Relaxed crystal structures

ZrTiF6 (Fm-3m), relaxed in r2SCANh:
{"group": "Fm-3m", "cell": {"a": 8.226}, "sites": [["Zr", "4a", 0, 0, 0], ["Ti", "4b", 0.5, 0.5, 0.5], ["F", "24e", 0.2448, 0, 0]]}

In2TiF6 (P-3m1), relaxed in r2SCAN+U:
{"group": "P-3m1", "cell": {"a": 5.934, "c": 4.759}, "sites": [["Ti", "1a", 0, 0, 0], ["In", "2d", "1/3", "2/3", 0.6281], ["F", "6i", 0.151, 0.849, 0.2236]]}

K2TiF6 (P-3m1), relaxed in r2SCAN+U:
{"group": "P-3m1", "cell": {"a": 5.708, "c": 4.602}, "sites": [["Ti", "1a", 0, 0, 0], ["K", "2d", "1/3", "2/3", 0.6997], ["F", "6i", 0.1577, 0.8423, 0.2267]]}

TiSnF6 (R-3), relaxed in r2SCAN+U:
{"group": "R-3", "cell": {"a": 5.382, "c": 15.12}, "sites": [["Ti", "3a", 0, 0, 0], ["Sn", "3b", 0, 0, 0.5], ["F", "18f", 0.0038, 0.2858, 0.0723]]}

Cd2TiF6 (R-3), relaxed in r2SCAN+U:
{"group": "R-3", "cell": {"a": 5.139, "c": 22.807}, "sites": [["Ti", "3a", 0, 0, 0], ["Cd", "6c", 0, 0, 0.4428], ["F", "18f", 0.2879, 0.9848, 0.0482]]}

YTiF6 (P-1), relaxed in r2SCAN+U:
{"group": "P-1", "cell": {"a": 5.69, "b": 5.757, "c": 5.836, "alpha": 61.3, "beta": 60.96, "gamma": 60.7}, "sites": [["Y", "1a", 0, 0, 0], ["Ti", "1h", 0.5, 0.5, 0.5], ["F", "2i", 0.2024, 0.7386, 0.7407], ["F", "2i", 0.2689, 0.6885, 0.2558], ["F", "2i", 0.3194, 0.2086, 0.7352]]}

In2TiF6 (C2/m), relaxed in r2SCAN+U:
{"group": "C2/m", "cell": {"a": 9.449, "b": 6.481, "c": 4.928, "beta": 93.31}, "sites": [["In", "4i", 0.3236, 0, 0.6709], ["Ti", "2a", 0, 0, 0], ["F", "4i", 0.1287, 0, 0.3052], ["F", "8j", 0.1121, 0.2025, 0.8425]]}

TiNbF6 (P-1), relaxed in r2SCAN+U:
{"group": "P-1", "cell": {"a": 5.616, "b": 5.652, "c": 5.688, "alpha": 60.78, "beta": 60.46, "gamma": 60.35}, "sites": [["Ti", "1a", 0, 0, 0], ["Nb", "1h", 0.5, 0.5, 0.5], ["F", "2i", 0.1981, 0.299, 0.7596], ["F", "2i", 0.2376, 0.805, 0.2388], ["F", "2i", 0.3003, 0.7584, 0.7441]]}

InTiF6 (P-1), relaxed in r2SCAN+U:
{"group": "P-1", "cell": {"a": 5.186, "b": 5.232, "c": 5.61, "alpha": 63.3, "beta": 62.69, "gamma": 60.95}, "sites": [["In", "1a", 0, 0, 0], ["Ti", "1h", 0.5, 0.5, 0.5], ["F", "2i", 0.1274, 0.7397, 0.7493], ["F", "2i", 0.2637, 0.6277, 0.2514], ["F", "2i", 0.3813, 0.1345, 0.7393]]}

CdInTiF6 (P1), relaxed in r2SCAN+U:
{"group": "P1", "cell": {"a": 5, "b": 5.247, "c": 7.572, "alpha": 75.39, "beta": 77.04, "gamma": 63.13}, "sites": [["Cd", "1a", 0, 0, 0], ["In", "1a", 0.876, 0.8269, 0.3584], ["Ti", "1a", 0.4404, 0.4115, 0.6841], ["F", "1a", 0.1274, 0.7037, 0.8085], ["F", "1a", 0.1464, 0.4525, 0.5193], ["F", "1a", 0.3883, 0.1016, 0.883], ["F", "1a", 0.5102, 0.7208, 0.475], ["F", "1a", 0.7319, 0.3892, 0.8296], ["F", "1a", 0.7465, 0.118, 0.5405]]}

TiWF6 (P-1), relaxed in r2SCAN+U:
{"group": "P-1", "cell": {"a": 5.125, "b": 5.167, "c": 5.618, "alpha": 89.92, "beta": 63.26, "gamma": 60.47}, "sites": [["Ti", "1a", 0, 0, 0], ["W", "1g", 0, 0.5, 0.5], ["F", "2i", 0.1214, 0.632, 0.7648], ["F", "2i", 0.1369, 0.7558, 0.2463], ["F", "2i", 0.4882, 0.8762, 0.7489]]}

TiWF6 (P-1), relaxed in r2SCAN:
{"group": "P-1", "cell": {"a": 5.1, "b": 5.189, "c": 5.587, "alpha": 89.6, "beta": 63.47, "gamma": 60.34}, "sites": [["Ti", "1a", 0, 0, 0], ["W", "1g", 0, 0.5, 0.5], ["F", "2i", 0.1067, 0.6367, 0.7692], ["F", "2i", 0.135, 0.7542, 0.25], ["F", "2i", 0.4915, 0.8656, 0.7433]]}

LiBeTiF7 (R3), relaxed in r2SCAN:
{"group": "R3", "cell": {"a": 5.015, "c": 20.915}, "sites": [["Ti", "3a", 0, 0, 0], ["Li", "3a", 0, 0, 0.4271], ["F", "3a", 0, 0, 0.5112], ["Be", "3a", 0, 0, 0.5817], ["F", "9b", 0.2771, 0.9562, 0.0476], ["F", "9b", 0.7449, 0.0864, 0.9433]]}

LiZnTiF7 (R3), relaxed in r2SCAN:
{"group": "R3", "cell": {"a": 5.256, "c": 22.206}, "sites": [["Ti", "3a", 0, 0, 0], ["Li", "3a", 0, 0, 0.4134], ["F", "3a", 0, 0, 0.493], ["Zn", "3a", 0, 0, 0.5748], ["F", "9b", 0.2674, 0.954, 0.0435], ["F", "9b", 0.7349, 0.0418, 0.9459]]}

LiBeTiF7 (R3), relaxed in r2SCAN+U:
{"group": "R3", "cell": {"a": 5.012, "c": 20.929}, "sites": [["Li", "3a", 0, 0, 0], ["Be", "3a", 0, 0, 0.1545], ["Ti", "3a", 0, 0, 0.5729], ["F", "3a", 0, 0, 0.084], ["F", "9b", 0.0085, 0.5897, 0.8494], ["F", "9b", 0.0122, 0.3885, 0.2872]]}

LiBeTiF7 (Cm), relaxed in r2SCAN+U:
{"group": "Cm", "cell": {"a": 9.824, "b": 11.265, "c": 4.813, "beta": 94.78}, "sites": [["Ti", "4b", 0, 0.2493, 0], ["Li", "4b", 0.2496, 0.3029, 0.5005], ["Be", "2a", 0.1609, 0, 0.2752], ["Be", "2a", 0.3387, 0, 0.8094], ["F", "2a", 0.2823, 0, 0.0959], ["F", "2a", 0.2188, 0, 0.582], ["F", "4b", 0.0715, 0.1123, 0.2106], ["F", "4b", 0.9285, 0.3866, 0.7885], ["F", "4b", 0.1084, 0.3476, 0.232], ["F", "4b", 0.8911, 0.1517, 0.7672], ["F", "4b", 0.1379, 0.2363, 0.7633], ["F", "4b", 0.8628, 0.2617, 0.2383]]}

LiBeTiF7 (P213), relaxed in r2SCAN+U:
{"group": "P2_13", "cell": {"a": 8.321}, "sites": [["Ti", "4a", 0.9777, 0.9777, 0.9777], ["Be", "4a", 0.3953, 0.3953, 0.3953], ["F", "4a", 0.4977, 0.4977, 0.4977], ["Li", "4a", 0.621, 0.621, 0.621], ["F", "12b", 0.466, 0.2212, 0.3696], ["F", "12b", 0.5979, 0.841, 0.5725]]}
